Relaxed structures from a DFT study of H2O adsorbed on Si-terminated HfSi(210) (axes b < c < a)

They can include metastable forms and reference structures, such as a clean host or a free molecule. Learned potentials proposed many of the starting structures, and made any amorphous part.

A slab (H2Hf24OSi24), relaxed in rev-vdW-DF2 with the first 20 atoms held:
51
Lattice="11.48 0 0 -4.7718 9.3161 0 0 0 22.5" pbc="T T F"
Si 0.788 1.233 6
Si 4.815 4.577 6
Si -1.598 5.891 6
Si 2.429 9.235 6
Hf 9.566 1.217 6.156
Hf 3.223 2.393 6.156
Hf 7.18 5.875 6.156
Hf 0.837 7.051 6.156
Hf 6.514 2.595 6.669
Hf 0.172 3.771 6.669
Hf 4.129 7.253 6.669
Hf -2.214 8.428 6.669
Si 4.923 0.411 6.825
Si 8.95 3.754 6.825
Si 2.537 5.069 6.825
Si 6.564 8.412 6.825
Si 2.329 3.303 8.543
Si 7.395 4.618 8.543
Si -0.057 7.961 8.543
Si 5.009 9.276 8.543
Hf 4.686 4.617 8.746
Hf 0.738 1.11 8.763
Hf -1.647 5.766 8.76
Hf 2.3 9.272 8.761
Hf 4.029 1.342 9.243
Hf 1.648 5.996 9.242
Hf 9.177 2.484 9.253
Si 0.076 3.758 9.348
Hf 6.787 7.14 9.253
Si -2.31 8.417 9.35
Si 6.452 2.531 9.356
Si 4.064 7.186 9.381
Hf 2.231 3.338 11.175
Hf 7.374 4.534 11.183
Hf -0.148 8 11.181
Hf 4.982 9.192 11.19
Si 4.944 3.328 11.32
Si -2.529 6.739 11.347
Si -0.151 2.076 11.359
Si 2.563 7.981 11.36
Hf 1.597 0.095 11.624
Hf 6.741 1.246 11.622
Hf -0.803 4.742 11.621
Hf 4.358 5.903 11.735
Si 1.576 5.851 12.046
Si 3.994 1.202 12.065
Si 9.033 2.547 12.07
Si 6.675 7.22 12.056
O 4.342 5.671 14.03
H 3.678 5.011 14.308
H 5.21 5.401 14.385

A slab (H2Hf24OSi24), relaxed in rev-vdW-DF2 with the first 20 atoms held:
51
Lattice="11.48 0 0 -4.7718 9.3161 0 0 0 22.5" pbc="T T F"
Si 0.788 1.233 6
Si 4.815 4.577 6
Si -1.598 5.891 6
Si 2.429 9.235 6
Hf 9.566 1.217 6.156
Hf 3.223 2.393 6.156
Hf 7.18 5.875 6.156
Hf 0.837 7.051 6.156
Hf 6.514 2.595 6.669
Hf 0.172 3.771 6.669
Hf 4.129 7.253 6.669
Hf -2.214 8.428 6.669
Si 4.923 0.411 6.825
Si 8.95 3.754 6.825
Si 2.537 5.069 6.825
Si 6.564 8.412 6.825
Si 2.329 3.303 8.543
Si 7.395 4.618 8.543
Si -0.057 7.961 8.543
Si 5.009 9.276 8.543
Hf 4.686 4.616 8.744
Hf 0.738 1.11 8.762
Hf -1.647 5.767 8.76
Hf 2.301 9.273 8.761
Hf 4.029 1.342 9.241
Hf 1.648 5.996 9.244
Hf 9.177 2.485 9.253
Si 0.076 3.758 9.348
Hf 6.787 7.141 9.252
Si -2.31 8.418 9.348
Si 6.452 2.531 9.356
Si 4.065 7.185 9.382
Hf 2.234 3.339 11.178
Hf 7.373 4.535 11.187
Hf -0.149 8.003 11.18
Hf 4.98 9.195 11.186
Si 4.945 3.326 11.328
Si -2.528 6.741 11.347
Si -0.151 2.079 11.359
Si 2.562 7.983 11.353
Hf 1.597 0.097 11.622
Hf 6.74 1.247 11.621
Hf -0.806 4.743 11.621
Hf 4.356 5.9 11.731
Si 1.572 5.855 12.046
Si 6.674 7.223 12.049
Si 3.993 1.201 12.061
Si 9.034 2.546 12.07
O 4.303 5.9 14.037
H 3.403 6.092 14.367
H 4.92 6.564 14.402
